Relaxed structures from a DFT study of the gas-phase abstraction NbH3Cp2 + OH → NbH2Cp2 + H2O

They can include metastable forms and fragments. Learned potentials proposed many of the starting structures.

The products' complex (10 C, 14 H, 1 Nb and 1 O atoms, doublet), relaxed in ωB97X-D3(BJ):
26
pbc="F F F"
Nb 0.256 -0.278 0.29
C 0.785 1.868 1.209
H 1.64 2.438 0.852
C -0.532 1.925 0.675
H -0.848 2.538 -0.169
C -1.34 1.03 1.431
H -2.405 0.857 1.285
C -0.522 0.415 2.422
H -0.844 -0.316 3.163
C 0.793 0.939 2.283
H 1.653 0.677 2.895
C 0.387 -1.539 -1.741
H 1.186 -1.37 -2.459
C -0.864 -0.863 -1.717
H -1.176 -0.08 -2.408
C -1.613 -1.386 -0.625
H -2.623 -1.09 -0.346
C -0.823 -2.375 0.028
H -1.114 -2.964 0.897
C 0.413 -2.469 -0.668
H 1.236 -3.138 -0.422
H 1.643 0.34 -0.611
H 1.654 -1.054 1.005
H 1.004 1.45 -1.819
O 0.64 2.062 -2.487
H 1.414 2.384 -2.964
